Relaxed crystal structures

Li2Cd3SnP4 (I-42m), relaxed in r2SCAN+rVV10:
{"group": "I-42m", "cell": {"a": 5.948, "c": 12.04}, "sites": [["Sn", "2a", 0, 0, 0], ["Cd", "2b", 0, 0, 0.5], ["Cd", "4d", 0, 0.5, 0.25], ["Li", "4e", 0, 0, 0.2557], ["P", "8i", 0.2425, 0.2425, 0.1246]]}

Zn3Sn3As2P4 (I-42d), relaxed in r2SCAN+rVV10:
{"group": "I-42d", "cell": {"a": 5.696, "c": 34.31}, "sites": [["Zn", "4a", 0, 0, 0], ["Zn", "8c", 0, 0, 0.3296], ["Sn", "4b", 0, 0, 0.5], ["Sn", "8c", 0, 0, 0.1674], ["As", "8d", 0.2815, 0.25, 0.125], ["P", "16e", 0.7529, 0.2309, 0.0407]]}

HgGa2SnP4 (I-4), relaxed in r2SCAN+rVV10:
{"group": "I-4", "cell": {"a": 5.647, "c": 11.232}, "sites": [["Ga", "2a", 0, 0, 0], ["Ga", "2c", 0, 0.5, 0.25], ["Sn", "2b", 0, 0, 0.5], ["Hg", "2d", 0, 0.5, 0.75], ["P", "8g", 0.2749, 0.2484, 0.6257]]}

Zn3Sn2Ge5P6 (I-43m), relaxed in r2SCAN+rVV10:
{"group": "I-43m", "cell": {"a": 11.172}, "sites": [["Zn", "12d", 0.25, 0.5, 0], ["Ge", "12e", 0.2545, 0, 0], ["Ge", "8c", 0.8745, 0.8745, 0.8745], ["Sn", "8c", 0.24, 0.24, 0.24], ["P", "24g", 0.117, 0.117, 0.3812]]}

Hg2Zn3Sn5P10 (Fdd2), relaxed in r2SCAN+rVV10:
{"group": "Fdd2", "cell": {"a": 40.505, "b": 8.099, "c": 11.418}, "sites": [["Zn", "8a", 0, 0, 0], ["Hg", "16b", 0.2001, 0.001, 0.0019], ["Zn", "16b", 0.3993, 0.0021, 0.0007], ["Sn", "8a", 0, 0, 0.5007], ["Sn", "16b", 0.1985, 0.0009, 0.5002], ["Sn", "16b", 0.4003, -0.0009, 0.5011], ["P", "16b", 0.0475, -0.0008, 0.1199], ["P", "16b", 0.2514, 0.011, 0.1301], ["P", "16b", 0.4475, -0.0019, 0.1191], ["P", "16b", 0.6473, 0.0096, 0.1272], ["P", "16b", 0.8507, 0.0104, 0.1323]]}

Zn3PbSn2P6 (Fdd2), relaxed in r2SCAN+rVV10:
{"group": "Fdd2", "cell": {"a": 24.003, "b": 8, "c": 11.371}, "sites": [["Pb", "8a", 0, 0, 0], ["Sn", "16b", 0.3345, -0.001, 0.0006], ["Zn", "8a", 0, 0, 0.5014], ["Zn", "16b", 0.3325, 0.0001, 0.5001], ["P", "16b", 0.0898, 0.0119, 0.1279], ["P", "16b", 0.4208, 0.0105, 0.1267], ["P", "16b", 0.7529, 0.0186, 0.1219]]}

Mg2SnP2 (P-3m1), relaxed in r2SCAN+rVV10:
{"group": "P-3m1", "cell": {"a": 4.278, "c": 6.849}, "sites": [["Sn", "1a", 0, 0, 0], ["Mg", "2d", "1/3", "2/3", 0.6402], ["P", "2d", "1/3", "2/3", 0.2548]]}

Hg3Zn5Sn8P16 (C2), relaxed in r2SCAN+rVV10:
{"group": "C2", "cell": {"a": 8.089, "b": 11.414, "c": 16.185, "beta": 90}, "sites": [["Hg", "2a", 0, 0, 0], ["Zn", "4c", 0.2523, 0.2479, 0.1276], ["Zn", "4c", 0.0017, 0.4981, 0.2467], ["Hg", "4c", 0.2488, 0.7492, 0.3746], ["Zn", "2b", 0, -0.0028, 0.5], ["Sn", "2a", 0, 0.4974, 0], ["Sn", "4c", 0.2491, 0.7487, 0.1232], ["Sn", "4c", -0.001, -0.0014, 0.2508], ["Sn", "4c", 0.249, 0.2476, 0.3716], ["Sn", "2b", 0, 0.4981, 0.5], ["P", "4c", 0.0107, 0.13, 0.1271], ["P", "4c", 0.7498, 0.8667, 0.0078], ["P", "4c", 0.9906, 0.6238, 0.129], ["P", "4c", 0.2405, 0.3745, 0.2438], ["P", "4c", -0.0021, 0.6161, 0.3682], ["P", "4c", 0.7602, 0.3795, 0.2475], ["P", "4c", 0.0006, 0.1172, 0.3814], ["P", "4c", 0.239, 0.8773, 0.503]]}
